Relaxed point defects in InAs3Sr4Te (Pbam)

Each is one defect in a periodic cell, named by the atoms that it adds and removes. Nearby atoms may have rearranged, and its site needn't be the most stable one. Unless it was free, the lattice is the bulk crystal's, which may come from another functional.

One Te vacancy (As24In8Sr32Te7), relaxed in r2SCAN+rVV10:
71
Lattice="0 13.4211 0 0 -20.1316 -13.039 -13.0576 20.1316 0" pbc="T T T"
As -5.055 -11.514 -13.033
Sr -1.888 -11.282 -13.024
As -1.445 -8.147 -13.037
Sr -4.618 -7.927 -13.035
Sr -8.447 1.22 -13.022
Sr -11.161 4.548 -12.987
As -7.995 4.808 -13.036
As -11.586 8.157 -13
In -6.531 -3.36 -11.292
In -6.534 3.355 -11.275
In -13.008 13.452 -11.303
In -13.051 6.708 -11.249
As -1.571 -11.889 -9.829
As -1.552 -5.213 -9.819
As -4.958 -1.838 -9.847
As -8.145 1.864 -9.825
As -4.947 4.863 -9.838
As -11.505 5.15 -9.807
As -8.1 8.547 -9.842
As -11.468 11.942 -9.822
Sr -1.811 -8.768 -9.719
Sr -4.705 -5.453 -9.712
Sr -1.834 -2.107 -9.715
Sr -8.343 -1.248 -9.716
Sr -4.689 1.274 -9.71
Sr -8.38 5.439 -9.714
Sr -11.225 8.837 -9.715
Sr -11.271 15.463 -9.433
Sr -1.492 -5.216 -6.519
Sr -4.99 -1.856 -6.519
Te -1.701 -1.85 -6.519
Te -4.843 1.513 -6.519
Sr -1.547 1.506 -6.519
Sr -4.992 4.85 -6.519
Te -1.711 4.875 -6.519
Te -8.251 5.193 -6.519
Te -4.782 8.229 -6.519
Te -11.34 8.574 -6.519
Sr -8.053 8.571 -6.519
Sr -11.519 11.942 -6.519
Te -8.248 11.914 -6.519
Sr -8.109 15.282 -6.519
Sr -11.52 18.673 -6.519
Sr -11.271 15.463 -3.606
Sr -1.834 -2.107 -3.324
Sr -1.811 4.653 -3.32
Sr -4.705 7.968 -3.327
Sr -8.343 12.173 -3.323
Sr -4.689 14.695 -3.328
Sr -8.38 18.86 -3.325
Sr -11.225 22.258 -3.324
As -1.571 1.532 -3.21
As -4.947 4.863 -3.201
As -1.552 8.208 -3.22
As -8.1 8.547 -3.197
As -4.958 11.583 -3.192
As -8.145 15.285 -3.214
As -11.505 18.571 -3.232
As -11.468 25.363 -3.217
In -6.534 16.776 -1.764
In -13.051 20.13 -1.79
In -6.531 10.062 -1.747
In -13.008 26.873 -1.736
Sr -11.161 17.969 -0.052
As -1.445 5.274 -0.002
Sr -8.447 14.641 -0.017
As -5.055 15.329 -0.006
Sr -1.888 15.561 -0.015
As -7.995 18.229 -0.003
Sr -4.618 18.915 -0.004
As -11.586 21.578 -0.039
